Relaxed structures: R-3m RbTmO2(0001) on Cmcm InBr(010)

12 cells of RbTmO2(0001) on 6 of InBr(010), with [11-20] along [20-1]; the film is strained by +4.3% and −2.4% in the plane and −0.5% along its normal. The learned potential PET-MAD placed the film on the substrate, for up to three pairs of terminations. DFT then relaxed up to 6 Å on each side of the interface, with the rest of the substrate held and the rest of the film rigid, and the same atoms of each slab alone.

The interface (48 Br, 48 In, 72 O, 36 Rb and 36 Tm atoms), relaxed in r2SCAN+rVV10:
240
Lattice="8.9983 4.5398 0 -8.9983 9.0797 0 0 0 57.6" pbc="T T F"
In 0.002 3.402 6.759
In 4.501 3.402 6.759
In -4.498 7.942 6.759
In 0.002 7.942 6.759
In 4.501 7.942 6.759
In 0.002 12.482 6.759
Br 2.249 1.142 7.347
Br -2.25 5.682 7.347
Br 2.249 5.682 7.347
Br 6.748 5.682 7.347
Br -2.25 10.221 7.347
Br 2.249 10.221 7.347
Br 0 3.412 9.75
Br 4.5 3.412 9.75
Br -4.499 7.952 9.75
Br 0 7.952 9.75
Br 4.499 7.952 9.75
Br 0 12.492 9.75
In 2.25 1.138 10.331
In -2.249 5.678 10.331
In 2.25 5.678 10.331
In 6.75 5.678 10.331
In -2.249 10.218 10.331
In 2.25 10.218 10.331
In -2.25 3.405 12.903
In 2.25 3.405 12.903
In 6.749 3.405 12.903
In -6.749 7.945 12.903
In -2.25 7.945 12.903
In 2.25 7.945 12.903
Br 0 1.135 13.496
Br -4.499 5.675 13.496
Br 0 5.675 13.496
Br 4.499 5.675 13.496
Br -4.499 10.215 13.496
Br 0 10.215 13.496
Br -2.25 3.405 15.888
Br 2.25 3.405 15.888
Br 6.749 3.405 15.888
Br -6.749 7.945 15.888
Br -2.25 7.945 15.888
Br 2.25 7.945 15.888
In 0 1.135 16.481
In -4.499 5.675 16.481
In 0 5.675 16.481
In 4.499 5.675 16.481
In -4.499 10.215 16.481
In 0 10.215 16.481
In 0 3.405 19.01
In 4.499 3.405 19.01
In -4.499 7.945 19.01
In 0 7.945 19.01
In 4.499 7.945 19.01
In 0 12.485 19.01
Br 2.25 1.135 19.604
Br -2.25 5.675 19.604
Br 2.25 5.675 19.604
Br 6.749 5.675 19.604
Br -2.25 10.215 19.604
Br 2.25 10.215 19.604
Br 0 3.405 21.995
Br 4.499 3.405 21.995
Br -4.499 7.945 21.995
Br 0 7.945 21.995
Br 4.499 7.945 21.995
Br 0 12.485 21.995
In 2.25 1.135 22.589
In -2.25 5.675 22.589
In 2.25 5.675 22.589
In 6.749 5.675 22.589
In -2.25 10.215 22.589
In 2.25 10.215 22.589
In -2.207 3.396 25.05
In 2.308 3.441 25.102
In 6.696 3.389 25.133
In -6.712 7.93 25.063
In 2.168 7.919 25.093
In -2.21 7.966 25.143
Br 0.048 1.095 25.626
Br -4.476 5.616 25.622
Br -0.007 5.66 25.789
Br 4.477 5.737 25.763
Br -4.493 10.207 25.832
Br -0.041 10.264 25.803
Br -2.161 3.337 28.092
Br -6.677 7.865 28.118
Br 2.295 3.468 28.173
Br 6.731 3.46 28.238
Br -2.283 7.937 28.249
Br 2.149 7.944 28.166
In 0.134 1.113 28.47
In -4.524 5.553 28.466
In 4.459 5.834 28.696
In -0.081 10.337 28.739
In 0.02 5.552 28.756
In -4.452 10.113 28.778
Rb -0.892 0.932 31.947
Rb 2.125 2.456 31.896
Rb 5.184 3.857 31.915
Rb -3.809 6.254 31.95
Rb -0.847 7.793 31.907
Rb 2.209 9.213 31.897
O 3.153 4.136 33.747
O 0.159 9.442 33.75
O 0.146 2.63 33.754
O 6.146 5.647 33.759
O 0.081 6.147 33.832
O -5.839 6.411 33.754
O 3.088 7.653 33.845
O -2.84 7.934 33.762
O -5.915 9.928 33.837
O 0.078 12.952 33.846
O -2.915 4.628 33.851
O -2.909 11.429 33.856
Tm -1.894 2.858 34.81
Tm 1.107 4.373 34.797
Tm 4.109 5.88 34.794
Tm -4.891 8.158 34.806
Tm -1.886 9.668 34.815
Tm 1.113 11.181 34.794
Tm 1.127 0.935 34.94
Tm 4.122 2.447 34.946
Tm -1.866 6.232 34.946
Tm 1.131 7.745 34.939
Tm 4.129 9.258 34.949
Tm 7.127 3.958 34.957
O -0.881 1.101 36.032
O 2.116 2.614 36.027
O 5.114 4.124 36.032
O -0.852 4.456 35.973
O 2.142 5.966 35.969
O -3.879 6.399 36.031
O 5.144 7.478 35.976
O -0.876 7.91 36.031
O -6.851 8.241 35.97
O 2.118 9.424 36.028
O -3.855 9.751 35.98
O -0.848 11.264 35.98
Rb 0.148 2.755 38.091
Rb 3.147 4.269 38.091
Rb -2.852 4.647 38.091
Rb 6.147 5.782 38.091
Rb 0.148 6.16 38.091
Rb -5.851 6.539 38.091
Rb 3.147 7.674 38.091
Rb -2.852 8.052 38.091
Rb 0.148 9.565 38.091
Rb -5.851 9.944 38.091
Rb -2.852 11.457 38.091
Rb 0.148 12.97 38.091
O 1.141 0.972 40.193
O 4.14 2.485 40.193
O -1.859 2.863 40.193
O 7.14 3.998 40.193
O 1.141 4.376 40.193
O 4.14 5.89 40.193
O -1.859 6.268 40.193
O 1.141 7.781 40.193
O -4.858 8.159 40.193
O 4.14 9.295 40.193
O -1.859 9.673 40.193
O 1.141 11.186 40.193
Tm -0.851 1.116 41.304
Tm 2.148 2.629 41.304
Tm 5.148 4.143 41.304
Tm -0.851 4.521 41.304
Tm 2.148 6.034 41.304
Tm -3.851 6.412 41.304
Tm 5.148 7.547 41.304
Tm -0.851 7.926 41.304
Tm -6.85 8.304 41.304
Tm 2.148 9.439 41.304
Tm -3.851 9.817 41.304
Tm -0.851 11.331 41.304
O 0.156 2.773 42.417
O 3.156 4.287 42.417
O -2.843 4.665 42.417
O 6.155 5.8 42.417
O 0.156 6.178 42.417
O -5.843 6.557 42.417
O 3.156 7.691 42.417
O -2.843 8.07 42.417
O 0.156 9.583 42.417
O -5.843 9.961 42.417
O -2.843 11.475 42.417
O 0.156 12.988 42.417
Rb 1.148 0.99 44.518
Rb 4.147 2.503 44.518
Rb -1.852 2.881 44.518
Rb 7.146 4.016 44.518
Rb 1.148 4.395 44.518
Rb 4.147 5.908 44.518
Rb -1.852 6.286 44.518
Rb 1.148 7.8 44.518
Rb -4.851 8.178 44.518
Rb 4.147 9.313 44.518
Rb -1.852 9.691 44.518
Rb 1.148 11.205 44.518
O -0.821 1.134 46.567
O 2.179 2.647 46.567
O 5.178 4.161 46.567
O -0.851 4.599 46.618
O 2.148 6.113 46.618
O -3.82 6.431 46.567
O 5.148 7.626 46.618
O -0.821 7.944 46.567
O -6.85 8.383 46.618
O 2.179 9.457 46.567
O -3.85 9.896 46.618
O -0.851 11.409 46.618
Tm 0.166 2.827 47.695
Tm 3.166 4.34 47.695
Tm 6.165 5.854 47.695
Tm -5.833 6.61 47.695
Tm -2.833 8.124 47.695
Tm 0.166 9.637 47.695
Tm -2.818 4.693 47.854
Tm 0.181 6.206 47.854
Tm 3.181 7.719 47.854
Tm -5.817 9.989 47.854
Tm -2.818 11.502 47.854
Tm 0.181 13.016 47.854
O -1.789 2.921 48.847
O 1.21 4.434 48.847
O 4.21 5.947 48.847
O -4.789 8.217 48.847
O -1.789 9.731 48.847
O 1.21 11.244 48.847
O 1.144 1.138 48.948
O 4.143 2.651 48.948
O 7.143 4.164 48.948
O -4.855 4.921 48.948
O -1.856 6.434 48.948
O 1.144 7.948 48.948
Rb -0.876 1.365 50.786
Rb 2.124 2.878 50.786
Rb 5.123 4.391 50.786
Rb -3.875 6.661 50.786
Rb -0.876 8.175 50.786
Rb 2.124 9.688 50.786

The strained slab of R-3m RbTmO2(0001) alone (72 O, 36 Rb and 36 Tm atoms), relaxed in r2SCAN+rVV10:
144
Lattice="8.9983 4.5398 0 -8.9983 9.0797 0 0 0 32" pbc="T T F"
Rb -0.831 0.924 6.657
Rb 2.169 2.436 6.657
Rb 5.169 3.947 6.657
Rb -3.831 6.221 6.657
Rb -0.829 7.73 6.657
Rb 2.169 9.245 6.657
O 0.159 2.641 8.425
O 3.158 4.154 8.425
O 6.158 5.667 8.425
O -5.84 6.424 8.425
O -2.84 7.937 8.425
O 0.159 9.451 8.425
O -2.912 4.642 8.525
O 0.088 6.155 8.526
O 3.087 7.668 8.526
O -5.911 9.938 8.526
O -2.912 11.451 8.526
O 0.088 12.965 8.525
Tm -1.89 2.871 9.496
Tm 1.11 4.384 9.497
Tm 4.109 5.897 9.496
Tm -4.889 8.168 9.497
Tm -1.89 9.681 9.496
Tm 1.11 11.194 9.496
Tm 1.133 0.943 9.647
Tm 4.132 2.456 9.647
Tm 7.132 3.969 9.647
Tm -1.867 6.239 9.647
Tm 1.133 7.753 9.648
Tm 4.132 9.266 9.647
O -0.879 1.118 10.714
O 2.121 2.631 10.714
O 5.12 4.145 10.714
O -0.851 4.467 10.66
O 2.149 5.981 10.66
O -3.878 6.415 10.714
O 5.148 7.494 10.659
O -0.879 7.928 10.714
O -6.85 8.251 10.66
O 2.121 9.441 10.714
O -3.85 9.764 10.66
O -0.851 11.277 10.66
Rb 0.153 2.78 12.787
Rb 3.152 4.293 12.787
Rb -2.847 4.672 12.787
Rb 6.151 5.807 12.787
Rb 0.153 6.185 12.787
Rb -5.846 6.563 12.787
Rb 3.152 7.698 12.787
Rb -2.847 8.076 12.787
Rb 0.153 9.59 12.787
Rb -5.846 9.968 12.787
Rb -2.847 11.481 12.787
Rb 0.152 12.995 12.787
O 1.145 0.996 14.889
O 4.145 2.509 14.889
O -1.854 2.888 14.889
O 7.144 4.023 14.889
O 1.145 4.401 14.889
O 4.145 5.914 14.889
O -1.854 6.293 14.889
O 1.145 7.806 14.889
O -4.853 8.184 14.889
O 4.145 9.319 14.889
O -1.854 9.697 14.889
O 1.146 11.211 14.889
Tm -0.846 1.141 16.001
Tm 2.153 2.654 16.001
Tm 5.152 4.167 16.001
Tm -0.847 4.545 16.001
Tm 2.153 6.059 16.001
Tm -3.846 6.437 16.001
Tm 5.152 7.572 16.001
Tm -0.847 7.95 16.001
Tm -6.845 8.329 16.001
Tm 2.153 9.464 16.001
Tm -3.846 9.842 16.001
Tm -0.846 11.355 16.001
O 0.161 2.798 17.113
O 3.16 4.311 17.113
O -2.838 4.689 17.113
O 6.16 5.824 17.113
O 0.161 6.203 17.113
O -5.838 6.581 17.113
O 3.16 7.716 17.113
O -2.838 8.094 17.113
O 0.161 9.608 17.113
O -5.838 9.986 17.113
O -2.838 11.499 17.113
O 0.161 13.012 17.113
Rb 1.152 1.014 19.214
Rb 4.152 2.528 19.214
Rb -1.847 2.906 19.214
Rb 7.151 4.041 19.214
Rb 1.152 4.419 19.214
Rb 4.152 5.933 19.214
Rb -1.847 6.311 19.214
Rb 1.152 7.824 19.214
Rb -4.846 8.203 19.214
Rb 4.152 9.338 19.214
Rb -1.847 9.716 19.214
Rb 1.152 11.229 19.214
O -0.816 1.159 21.263
O 2.183 2.672 21.263
O 5.183 4.185 21.263
O -0.846 4.624 21.314
O 2.153 6.137 21.314
O -3.816 6.455 21.263
O 5.153 7.651 21.314
O -0.816 7.969 21.263
O -6.845 8.407 21.314
O 2.183 9.482 21.263
O -3.846 9.921 21.314
O -0.846 11.434 21.314
Tm 0.171 2.852 22.391
Tm 3.17 4.365 22.391
Tm 6.17 5.878 22.391
Tm -5.828 6.635 22.391
Tm -2.828 8.148 22.391
Tm 0.171 9.661 22.391
Tm -2.813 4.717 22.55
Tm 0.186 6.231 22.55
Tm 3.186 7.744 22.55
Tm -5.813 10.014 22.55
Tm -2.813 11.527 22.55
Tm 0.186 13.04 22.55
O -1.784 2.946 23.543
O 1.215 4.459 23.543
O 4.214 5.972 23.543
O -4.784 8.242 23.543
O -1.785 9.755 23.543
O 1.215 11.268 23.543
O 1.149 1.162 23.644
O 4.148 2.676 23.644
O 7.147 4.189 23.644
O -4.85 4.946 23.644
O -1.851 6.459 23.644
O 1.149 7.972 23.644
Rb -0.871 1.389 25.482
Rb 2.129 2.903 25.482
Rb 5.128 4.416 25.482
Rb -3.87 6.686 25.482
Rb -0.871 8.199 25.482
Rb 2.129 9.713 25.482
